Relaxed structures from a DFT study of MoOF adsorbed on Mo(110) precovered with 6.2 O per nm²

They can include metastable forms and reference structures, such as a clean host or a free molecule. Learned potentials proposed many of the starting structures, and made any amorphous part.

A slab (FMo65O8), relaxed in rev-vdW-DF2 with the first 32 atoms held:
74
Lattice="10.9074 0 0 -3.6358 10.2836 0 0 0 22.5" pbc="T T F"
Mo 0 0 6
Mo 2.727 0 6
Mo 5.454 0 6
Mo 8.181 0 6
Mo -0.909 2.571 6
Mo 1.818 2.571 6
Mo 4.545 2.571 6
Mo 7.272 2.571 6
Mo -1.818 5.142 6
Mo 0.909 5.142 6
Mo 3.636 5.142 6
Mo 6.363 5.142 6
Mo -2.727 7.713 6
Mo 0 7.713 6
Mo 2.727 7.713 6
Mo 5.454 7.713 6
Mo 0.909 1.285 8.226
Mo 3.636 1.285 8.226
Mo 6.363 1.285 8.226
Mo 9.089 1.285 8.226
Mo 0 3.856 8.226
Mo 2.727 3.856 8.226
Mo 5.454 3.856 8.226
Mo 8.181 3.856 8.226
Mo -0.909 6.427 8.226
Mo 1.818 6.427 8.226
Mo 4.545 6.427 8.226
Mo 7.272 6.427 8.226
Mo -1.818 8.998 8.226
Mo 0.909 8.998 8.226
Mo 3.636 8.998 8.226
Mo 6.363 8.998 8.226
Mo 1.769 2.535 10.402
Mo 9.988 2.583 10.435
Mo 0.015 7.701 10.444
Mo 5.45 7.731 10.401
Mo 8.181 7.708 10.443
Mo 4.547 2.573 10.468
Mo 7.265 2.566 10.484
Mo -1.799 5.143 10.479
Mo 6.372 5.144 10.488
Mo 0.897 5.157 10.494
Mo 3.629 5.181 10.464
Mo 2.735 7.701 10.451
Mo -0.902 10.265 10.499
Mo 1.821 10.269 10.485
Mo 4.536 10.281 10.503
Mo 7.264 10.268 10.488
Mo 2.652 3.696 12.518
Mo 0.779 1.34 12.643
Mo 4.562 6.474 12.641
Mo 7.209 6.495 12.585
Mo 3.639 1.31 12.684
Mo 9.108 1.345 12.652
Mo 0.008 3.839 12.712
Mo 8.219 3.822 12.695
Mo 5.371 3.962 12.74
Mo -0.948 6.479 12.684
Mo 1.018 8.95 12.687
Mo -1.691 8.996 12.69
Mo 3.739 9.037 12.658
Mo 6.478 8.97 12.695
Mo 6.219 1.367 12.838
Mo 1.797 6.451 12.796
O 8.504 5.555 13.802
O -3.067 9.99 13.827
O -0.333 9.993 13.847
O 5.112 10.049 13.816
O 6.737 2.992 13.883
O 0.361 5.445 13.884
O 2.377 9.95 13.862
O 3.233 6.404 14.312
Mo 3.694 4.563 14.56
F 4.01 3.397 15.993

A slab (FMo65O8), relaxed in rev-vdW-DF2 with the first 32 atoms held:
74
Lattice="10.9074 0 0 -3.6358 10.2836 0 0 0 22.5" pbc="T T F"
Mo 0 0 6
Mo 2.727 0 6
Mo 5.454 0 6
Mo 8.181 0 6
Mo -0.909 2.571 6
Mo 1.818 2.571 6
Mo 4.545 2.571 6
Mo 7.272 2.571 6
Mo -1.818 5.142 6
Mo 0.909 5.142 6
Mo 3.636 5.142 6
Mo 6.363 5.142 6
Mo -2.727 7.713 6
Mo 0 7.713 6
Mo 2.727 7.713 6
Mo 5.454 7.713 6
Mo 0.909 1.285 8.226
Mo 3.636 1.285 8.226
Mo 6.363 1.285 8.226
Mo 9.089 1.285 8.226
Mo 0 3.856 8.226
Mo 2.727 3.856 8.226
Mo 5.454 3.856 8.226
Mo 8.181 3.856 8.226
Mo -0.909 6.427 8.226
Mo 1.818 6.427 8.226
Mo 4.545 6.427 8.226
Mo 7.272 6.427 8.226
Mo -1.818 8.998 8.226
Mo 0.909 8.998 8.226
Mo 3.636 8.998 8.226
Mo 6.363 8.998 8.226
Mo 2.727 0.009 10.441
Mo 1.817 2.568 10.427
Mo 7.258 2.591 10.412
Mo 0.921 5.146 10.439
Mo -0.019 7.715 10.399
Mo 1.806 10.282 10.438
Mo -0.002 0.009 10.51
Mo -0.912 2.58 10.495
Mo 4.539 2.585 10.469
Mo 3.641 5.144 10.512
Mo 9.084 5.149 10.49
Mo 6.346 5.181 10.503
Mo -2.707 7.718 10.483
Mo 2.699 7.724 10.455
Mo 5.445 7.711 10.473
Mo 4.549 10.279 10.484
Mo 6.375 1.351 12.545
Mo 8.13 3.845 12.629
Mo 1.722 6.512 12.593
Mo 0.912 9.051 12.626
Mo 0.972 1.209 12.715
Mo 3.537 1.381 12.652
Mo 8.981 1.367 12.732
Mo 0.048 3.743 12.691
Mo 5.511 3.824 12.746
Mo 2.608 3.914 12.688
Mo -0.885 6.353 12.66
Mo 4.437 6.479 12.704
Mo -1.784 8.922 12.672
Mo 6.344 8.973 12.675
Mo 3.618 9.088 12.741
Mo 7.143 6.539 12.846
O -1.409 4.691 13.797
O 3.006 5.512 13.835
O -3.121 9.858 13.844
O -0.414 2.166 13.879
O 5.797 5.484 13.901
O -2.228 7.295 13.869
O 5.05 9.946 13.878
O 5.021 2.059 14.011
Mo 5.342 0.122 14.546
F 2.078 9.318 16.029

A slab (FMo65O8), relaxed in rev-vdW-DF2 with the first 32 atoms held:
74
Lattice="10.9074 0 0 -3.6358 10.2836 0 0 0 22.5" pbc="T T F"
Mo 0 0 6
Mo 2.727 0 6
Mo 5.454 0 6
Mo 8.181 0 6
Mo -0.909 2.571 6
Mo 1.818 2.571 6
Mo 4.545 2.571 6
Mo 7.272 2.571 6
Mo -1.818 5.142 6
Mo 0.909 5.142 6
Mo 3.636 5.142 6
Mo 6.363 5.142 6
Mo -2.727 7.713 6
Mo 0 7.713 6
Mo 2.727 7.713 6
Mo 5.454 7.713 6
Mo 0.909 1.285 8.226
Mo 3.636 1.285 8.226
Mo 6.363 1.285 8.226
Mo 9.089 1.285 8.226
Mo 0 3.856 8.226
Mo 2.727 3.856 8.226
Mo 5.454 3.856 8.226
Mo 8.181 3.856 8.226
Mo -0.909 6.427 8.226
Mo 1.818 6.427 8.226
Mo 4.545 6.427 8.226
Mo 7.272 6.427 8.226
Mo -1.818 8.998 8.226
Mo 0.909 8.998 8.226
Mo 3.636 8.998 8.226
Mo 6.363 8.998 8.226
Mo 1.761 2.535 10.402
Mo 4.522 2.572 10.437
Mo -2.723 7.712 10.436
Mo 0.019 7.705 10.443
Mo 5.449 7.739 10.399
Mo 5.448 0.002 10.496
Mo 8.175 0.002 10.513
Mo 7.264 2.577 10.485
Mo 9.969 2.593 10.467
Mo -1.819 5.155 10.476
Mo 0.892 5.156 10.492
Mo 3.636 5.183 10.455
Mo 6.378 5.159 10.472
Mo 2.732 7.707 10.457
Mo -0.9 10.263 10.509
Mo 7.271 10.264 10.485
Mo 2.653 3.714 12.516
Mo 5.378 3.929 12.645
Mo 4.561 6.477 12.632
Mo 7.217 6.491 12.569
Mo 0.773 1.33 12.652
Mo 3.615 1.319 12.715
Mo 9.086 1.339 12.68
Mo 6.199 1.394 12.732
Mo 0.023 3.83 12.692
Mo -0.936 6.489 12.675
Mo -1.695 8.991 12.688
Mo 1.027 8.963 12.699
Mo 3.744 9.035 12.678
Mo 6.464 8.987 12.68
Mo 8.088 3.842 12.834
Mo 1.811 6.455 12.801
O 8.523 5.533 13.802
O -3.062 9.988 13.829
O 5.139 9.971 13.84
O 7.707 2.211 13.894
O 0.359 5.455 13.869
O 2.379 9.949 13.854
O -0.344 10.004 13.855
O 3.245 6.364 14.312
Mo 3.75 4.529 14.551
F 4.033 3.359 15.988

A slab (Mo64O7), relaxed in rev-vdW-DF2 with the first 32 atoms held:
71
Lattice="10.9074 0 0 -3.6358 10.2836 0 0 0 22.5" pbc="T T F"
Mo 0 0 6
Mo 2.727 0 6
Mo 5.454 0 6
Mo 8.181 0 6
Mo -0.909 2.571 6
Mo 1.818 2.571 6
Mo 4.545 2.571 6
Mo 7.272 2.571 6
Mo -1.818 5.142 6
Mo 0.909 5.142 6
Mo 3.636 5.142 6
Mo 6.363 5.142 6
Mo -2.727 7.713 6
Mo 0 7.713 6
Mo 2.727 7.713 6
Mo 5.454 7.713 6
Mo 0.909 1.285 8.226
Mo 3.636 1.285 8.226
Mo 6.363 1.285 8.226
Mo 9.089 1.285 8.226
Mo 0 3.856 8.226
Mo 2.727 3.856 8.226
Mo 5.454 3.856 8.226
Mo 8.181 3.856 8.226
Mo -0.909 6.427 8.226
Mo 1.818 6.427 8.226
Mo 4.545 6.427 8.226
Mo 7.272 6.427 8.226
Mo -1.818 8.998 8.226
Mo 0.909 8.998 8.226
Mo 3.636 8.998 8.226
Mo 6.363 8.998 8.226
Mo 4.52 2.589 10.45
Mo 0.01 7.71 10.432
Mo 2.727 7.722 10.421
Mo 5.44 7.711 10.426
Mo 8.18 7.702 10.443
Mo 5.444 0.004 10.494
Mo 1.79 2.579 10.467
Mo 7.275 2.569 10.481
Mo 9.979 2.584 10.454
Mo 6.379 5.136 10.482
Mo -1.816 5.154 10.473
Mo 0.895 5.166 10.469
Mo 3.623 5.157 10.462
Mo -0.909 10.27 10.498
Mo 4.542 10.28 10.514
Mo 7.271 10.27 10.486
Mo -0.001 3.776 12.647
Mo 2.743 3.8 12.618
Mo 5.33 3.919 12.593
Mo 4.514 6.47 12.584
Mo 7.214 6.472 12.588
Mo 0.771 1.327 12.67
Mo 9.068 1.326 12.686
Mo 3.557 1.355 12.688
Mo 6.182 1.397 12.701
Mo -0.938 6.468 12.68
Mo 1.807 6.47 12.659
Mo -1.696 8.97 12.692
Mo 1.021 8.974 12.684
Mo 3.739 8.968 12.705
Mo 6.466 8.989 12.689
Mo 8.105 3.842 12.797
O 0.536 5.379 13.787
O 8.546 5.527 13.816
O -3.055 9.973 13.846
O -0.342 10.027 13.834
O 2.373 9.969 13.832
O 5.12 9.953 13.845
O 7.673 2.23 13.877
